Relaxed structures: P6/mmm ZrB2(11-20) on I41md NbAs(001)

6 cells of ZrB2(11-20) on 10 of NbAs(001), with [1-100] along [3-10]; the film is strained by +2.6% and −0.4% in the plane and −0.6% along its normal. The learned potential PET-MAD placed the film on the substrate, for up to three pairs of terminations. DFT then relaxed up to 6 Å on each side of the interface, with the rest of the substrate held and the rest of the film rigid, and the same atoms of each slab alone.

The interface (40 As, 96 B, 40 Nb and 48 Zr atoms), relaxed in r2SCAN+rVV10:
224
Lattice="3.4535 10.3606 0 -10.3606 3.4535 0 0 0 35.84" pbc="T T F"
As -1.729 1.72 6.544
As -8.636 5.173 6.544
As -5.183 5.173 6.544
As -1.729 5.173 6.544
As 1.724 5.174 6.544
As -5.183 8.627 6.544
As -1.729 8.627 6.544
As 1.724 8.627 6.544
As -5.183 12.081 6.544
As -1.729 12.081 6.544
Nb -6.907 3.447 7.468
Nb -3.453 3.447 7.468
Nb 0 3.447 7.468
Nb -6.907 6.901 7.468
Nb -3.453 6.901 7.468
Nb 0 6.901 7.468
Nb -6.907 10.354 7.468
Nb -3.453 10.354 7.468
Nb 0 10.354 7.468
Nb -6.907 13.808 7.468
As -3.453 1.72 9.467
As 0.001 1.72 9.467
As -6.906 5.173 9.467
As -3.453 5.173 9.467
As 0.001 5.173 9.467
As -6.906 8.627 9.467
As -3.453 8.627 9.467
As 0.001 8.627 9.467
As -6.906 12.081 9.467
As -3.453 12.081 9.467
Nb -8.633 3.448 10.44
Nb -5.179 3.448 10.44
Nb -1.725 3.448 10.44
Nb -8.633 6.902 10.44
Nb -5.179 6.902 10.44
Nb -1.725 6.902 10.44
Nb 1.728 6.902 10.44
Nb -5.179 10.355 10.44
Nb -1.725 10.355 10.44
Nb 1.728 10.355 10.44
As -6.92 3.44 12.406
As -3.473 3.461 12.408
As -0.011 3.485 12.384
As -6.9 6.929 12.398
As -3.462 6.887 12.399
As 0.005 6.863 12.387
As -6.883 10.347 12.4
As -3.436 10.391 12.406
As 0.005 10.382 12.406
As -6.908 13.793 12.385
Nb -8.66 5.206 13.325
Nb -1.718 8.603 13.323
Nb 1.737 8.562 13.349
Nb -5.183 1.792 13.439
Nb -1.708 1.784 13.364
Nb -1.749 5.147 13.382
Nb -5.213 5.151 13.386
Nb -8.615 8.652 13.368
Nb -5.148 8.674 13.385
Nb -5.181 12.056 13.404
As -8.636 3.5 15.247
As -5.203 6.916 15.241
As -1.754 10.34 15.228
As 1.789 10.309 15.178
As -8.847 6.948 15.284
As -1.568 6.861 15.286
As -2.011 3.519 15.489
As -5.236 3.58 15.532
As 1.968 6.82 15.463
As -5.154 10.311 15.501
Nb -0.236 1.77 16.014
Nb 0.186 8.573 15.979
Nb -7.113 5.304 16.135
Nb -3.299 8.537 16.115
Nb -3.49 5.485 16.371
Nb -6.913 8.356 16.371
Nb -6.729 12.313 16.439
Nb -0.009 5.179 16.468
Nb -3.395 12.078 16.707
Nb -0.011 11.197 16.893
B 1.361 9.53 18.228
B -1.487 0.901 18.291
Zr -2.547 3.229 18.306
B -7.153 6.666 18.327
B -3.278 7.193 18.328
Zr -7.942 10.589 18.333
B -4.953 1.97 18.408
B -8.28 3.139 18.355
Zr -5.967 4.298 18.393
Zr -9.439 5.553 18.407
Zr -0.988 8.334 18.406
Zr -4.468 9.559 18.385
B -2.093 10.688 18.396
B -5.464 11.87 18.378
B -0.296 4.355 18.531
B -3.777 5.47 18.522
B 0.19 6.04 18.532
B -6.664 8.386 18.525
Zr -6.954 13.262 19.807
B -1.171 1.739 19.889
B -4.625 2.889 19.928
B -8.064 4.055 19.89
B -7.475 5.782 19.898
Zr -1.781 5.765 19.899
Zr -5.219 6.926 19.916
Zr -8.674 8.085 19.901
B -2.966 8.069 19.904
B 1.081 8.662 19.877
B -2.385 9.793 19.916
B -5.816 10.969 19.922
Zr -0.044 10.955 19.902
Zr -3.483 12.098 19.918
B -0.608 3.453 19.953
B -4.053 4.606 19.983
B 0.509 6.951 19.955
B -6.389 9.252 19.977
B -1.471 0.876 21.48
B -4.933 2.027 21.512
B -8.389 3.189 21.488
Zr -2.625 3.175 21.51
Zr -6.078 4.335 21.518
B -0.329 4.335 21.525
Zr -9.53 5.483 21.501
B -3.783 5.484 21.53
B 0.238 6.068 21.524
B -7.228 6.643 21.501
B -3.217 7.211 21.504
B -6.665 8.373 21.528
Zr -0.921 8.368 21.51
Zr -4.368 9.519 21.517
B 1.404 9.521 21.474
Zr -7.821 10.685 21.505
B -2.066 10.664 21.509
B -5.518 11.831 21.495
B -1.188 1.745 23.07
B -4.644 2.894 23.082
B -0.615 3.472 23.082
B -8.102 4.051 23.072
B -4.07 4.623 23.088
B -7.525 5.776 23.074
Zr -1.771 5.776 23.086
Zr -5.224 6.928 23.089
B 0.531 6.93 23.081
Zr -8.676 8.08 23.085
B -2.923 8.078 23.076
B 1.107 8.656 23.069
B -6.379 9.234 23.086
B -2.347 9.805 23.08
B -5.805 10.961 23.077
Zr -0.038 10.954 23.067
Zr -3.499 12.109 23.079
Zr -6.951 13.262 23.065
B -1.482 0.884 24.651
B -4.936 2.035 24.651
B -8.389 3.187 24.651
Zr -2.633 3.186 24.651
Zr -6.087 4.338 24.651
B -0.331 4.338 24.651
Zr -9.54 5.489 24.651
B -3.784 5.489 24.651
B 0.245 6.065 24.651
B -7.238 6.64 24.651
B -3.209 7.216 24.651
B -6.662 8.367 24.651
Zr -0.906 8.367 24.651
Zr -4.36 9.518 24.651
B 1.396 9.518 24.651
Zr -7.813 10.669 24.651
B -2.058 10.669 24.651
B -5.511 11.82 24.651
B -1.192 1.748 26.213
B -4.646 2.899 26.213
B -0.618 3.475 26.212
B -8.1 4.05 26.213
B -4.072 4.626 26.212
B -7.525 5.777 26.212
Zr -1.77 5.777 26.23
Zr -5.223 6.928 26.23
B 0.534 6.928 26.213
Zr -8.677 8.079 26.23
B -2.919 8.079 26.213
B 1.109 8.655 26.212
B -6.373 9.231 26.213
B -2.345 9.806 26.212
B -5.798 10.958 26.212
Zr -0.043 10.957 26.23
Zr -3.497 12.108 26.23
Zr -6.95 13.259 26.23
B -1.483 0.874 27.804
B -4.937 2.025 27.804
B -8.39 3.176 27.804
Zr -2.631 3.186 27.804
Zr -6.084 4.337 27.804
B -0.327 4.345 27.806
Zr -9.538 5.488 27.804
B -3.781 5.496 27.806
B 0.243 6.054 27.804
B -7.234 6.647 27.806
B -3.21 7.205 27.804
B -6.664 8.356 27.804
Zr -0.904 8.366 27.804
Zr -4.358 9.518 27.804
B 1.4 9.525 27.806
Zr -7.811 10.669 27.804
B -2.054 10.677 27.806
B -5.507 11.828 27.806
B -1.173 1.805 29.257
B -4.627 2.956 29.257
B -0.636 3.414 29.259
B -8.081 4.107 29.257
B -4.089 4.565 29.259
B -7.543 5.716 29.259
B 0.553 6.986 29.257
B -2.9 8.137 29.257
B 1.091 8.594 29.259
B -6.354 9.288 29.257
B -2.363 9.745 29.259
B -5.816 10.896 29.259
Zr -1.771 5.777 29.389
Zr -5.225 6.928 29.389
Zr -8.678 8.08 29.389
Zr -0.045 10.958 29.389
Zr -3.498 12.109 29.389
Zr -6.952 13.26 29.389

The strained slab of P6/mmm ZrB2(11-20) alone (96 B and 48 Zr atoms), relaxed in r2SCAN+rVV10:
144
Lattice="3.4535 10.3606 0 -10.3606 3.4535 0 0 0 25.6" pbc="T T F"
Zr -2.638 3.2 7.252
Zr -6.091 4.351 7.252
Zr -9.544 5.502 7.252
Zr -0.911 8.38 7.252
Zr -4.365 9.531 7.252
Zr -7.818 10.682 7.252
B -1.51 0.827 7.396
B -4.964 1.979 7.396
B -8.417 3.13 7.396
B -0.313 4.42 7.397
B -3.766 5.571 7.396
B 0.217 6.008 7.396
B -7.22 6.722 7.396
B -3.237 7.159 7.396
B -6.69 8.31 7.396
B 1.414 9.6 7.397
B -2.039 10.752 7.397
B -5.493 11.903 7.396
B -1.193 1.779 8.834
B -4.646 2.93 8.834
B -0.63 3.468 8.835
B -8.1 4.081 8.834
B -4.083 4.62 8.835
B -7.537 5.771 8.835
Zr -1.775 5.79 8.834
Zr -5.228 6.941 8.834
B 0.534 6.959 8.834
Zr -8.681 8.092 8.834
B -2.92 8.11 8.834
B 1.097 8.649 8.835
B -6.373 9.262 8.834
B -2.356 9.8 8.835
B -5.81 10.951 8.835
Zr -0.048 10.97 8.834
Zr -3.501 12.121 8.834
Zr -6.955 13.272 8.834
B -1.486 0.898 10.439
B -4.94 2.049 10.439
B -8.394 3.2 10.439
Zr -2.638 3.2 10.438
Zr -6.091 4.351 10.438
B -0.335 4.351 10.438
Zr -9.545 5.502 10.438
B -3.789 5.503 10.438
B 0.24 6.078 10.439
B -7.242 6.654 10.439
B -3.213 7.229 10.439
B -6.667 8.38 10.439
Zr -0.911 8.38 10.438
Zr -4.365 9.531 10.438
B 1.391 9.532 10.438
Zr -7.818 10.682 10.438
B -2.062 10.683 10.438
B -5.516 11.834 10.439
B -1.198 1.762 12.009
B -4.652 2.913 12.009
B -0.624 3.486 12.008
B -8.106 4.064 12.009
B -4.077 4.638 12.008
B -7.531 5.789 12.008
Zr -1.775 5.79 12.021
Zr -5.228 6.941 12.021
B 0.528 6.942 12.009
Zr -8.682 8.092 12.021
B -2.925 8.093 12.009
B 1.103 8.667 12.008
B -6.379 9.244 12.009
B -2.35 9.818 12.008
B -5.804 10.969 12.008
Zr -0.048 10.97 12.021
Zr -3.501 12.121 12.021
Zr -6.955 13.273 12.021
B -1.487 0.897 13.584
B -4.94 2.049 13.584
B -8.394 3.2 13.584
Zr -2.638 3.2 13.584
Zr -6.091 4.351 13.584
B -0.335 4.351 13.584
Zr -9.545 5.502 13.584
B -3.789 5.502 13.584
B 0.24 6.078 13.584
B -7.243 6.653 13.584
B -3.213 7.229 13.584
B -6.667 8.38 13.584
Zr -0.911 8.38 13.584
Zr -4.365 9.531 13.584
B 1.391 9.531 13.584
Zr -7.818 10.682 13.584
B -2.062 10.682 13.584
B -5.516 11.834 13.584
B -1.197 1.761 15.146
B -4.651 2.912 15.146
B -0.623 3.488 15.145
B -8.104 4.063 15.146
B -4.076 4.639 15.145
B -7.53 5.79 15.145
B 0.53 6.941 15.146
B -2.924 8.092 15.146
B 1.104 8.668 15.145
B -6.378 9.244 15.146
B -2.349 9.82 15.145
B -5.803 10.971 15.145
Zr -1.775 5.79 15.163
Zr -5.228 6.941 15.163
Zr -8.682 8.092 15.163
Zr -0.048 10.97 15.163
Zr -3.501 12.121 15.163
Zr -6.955 13.272 15.163
B -1.488 0.887 16.737
B -4.941 2.038 16.737
B -8.395 3.189 16.737
Zr -2.635 3.199 16.738
Zr -6.089 4.35 16.738
B -0.332 4.358 16.739
Zr -9.543 5.501 16.738
B -3.785 5.509 16.739
B 0.239 6.067 16.737
B -7.239 6.66 16.739
B -3.215 7.218 16.737
B -6.668 8.369 16.737
Zr -0.909 8.379 16.738
Zr -4.362 9.531 16.738
B 1.395 9.538 16.739
Zr -7.816 10.682 16.738
B -2.059 10.69 16.739
B -5.512 11.841 16.739
B -1.178 1.818 18.19
B -4.632 2.97 18.19
B -0.641 3.427 18.192
B -8.085 4.121 18.19
B -4.094 4.578 18.192
B -7.548 5.729 18.192
B 0.549 6.999 18.19
B -2.905 8.15 18.19
B 1.086 8.607 18.192
B -6.358 9.301 18.19
B -2.367 9.758 18.192
B -5.821 10.91 18.192
Zr -1.776 5.79 18.322
Zr -5.23 6.942 18.322
Zr -8.683 8.093 18.322
Zr -0.049 10.971 18.322
Zr -3.503 12.122 18.322
Zr -6.957 13.273 18.322
